Relaxed crystal structures

KC3H3O4N2·H2O (Pnnm), relaxed in r2SCAN:
{"group": "Pnnm", "cell": {"a": 7.7, "b": 12.718, "c": 6.847}, "sites": [["K", "4e", 0, 0, 0.2438], ["C", "4g", 0.1691, 0.2464, 0], ["C", "4g", 0.3642, 0.8582, 0], ["C", "4g", 0.3708, 0.2513, 0], ["O", "4g", 0.0942, 0.3334, 0], ["O", "4g", 0.1002, 0.1573, 0], ["O", "4g", 0.2195, 0.536, 0], ["O", "4g", 0.3055, 0.9487, 0], ["O", "4g", 0.4432, 0.3373, 0], ["N", "4g", 0.2642, 0.7729, 0], ["N", "4g", 0.4548, 0.1576, 0], ["H", "4g", 0.1142, 0.5777, 0], ["H", "4g", 0.1334, 0.7841, 0], ["H", "4g", 0.1817, 0.4623, 0], ["H", "4g", 0.3182, 0.7004, 0], ["H", "4g", 0.3836, 0.0895, 0]]}

NaAgCO3 (Ibca), relaxed in r2SCAN:
{"group": "Ibca", "cell": {"a": 5.189, "b": 5.857, "c": 19.787}, "sites": [["Ag", "8d", 0.25, 0.3614, 0], ["Na", "8e", 0, 0.25, 0.3136], ["C", "8e", 0, 0.25, 0.1352], ["O", "8e", 0, 0.25, 0.1994], ["O", "16f", 0.1795, 0.3617, 0.1042]]}

KCuCO3 (Ibca), relaxed in r2SCAN:
{"group": "Ibca", "cell": {"a": 5.629, "b": 5.776, "c": 19.732}, "sites": [["Cu", "8d", 0.25, 0.364, 0], ["K", "8e", 0, 0.25, 0.3214], ["C", "8e", 0, 0.25, 0.1206], ["O", "8e", 0, 0.25, 0.1851], ["O", "16f", 0.154, 0.3771, 0.0892]]}

KCuCO3 (Cmce), relaxed in r2SCAN:
{"group": "Cmce", "cell": {"a": 19.955, "b": 5.737, "c": 5.737}, "sites": [["Cu", "8f", 0, 0.153, 0.153], ["K", "8d", 0.3219, 0, 0], ["C", "8d", 0.1238, 0, 0], ["O", "8d", 0.1874, 0, 0], ["O", "16g", 0.0925, 0.1404, 0.1404]]}

KCuCO3 (C2/m), relaxed in r2SCAN:
{"group": "C2/m", "cell": {"a": 18.352, "b": 5.355, "c": 3.475, "beta": 102.29}, "sites": [["Cu", "4g", 0, 0.2316, 0], ["K", "4i", 0.1825, 0.5, 0.8283], ["C", "4i", 0.1324, 0, 0.3513], ["O", "4i", 0.1975, 0, 0.5597], ["O", "8j", 0.0994, 0.2125, 0.2439]]}
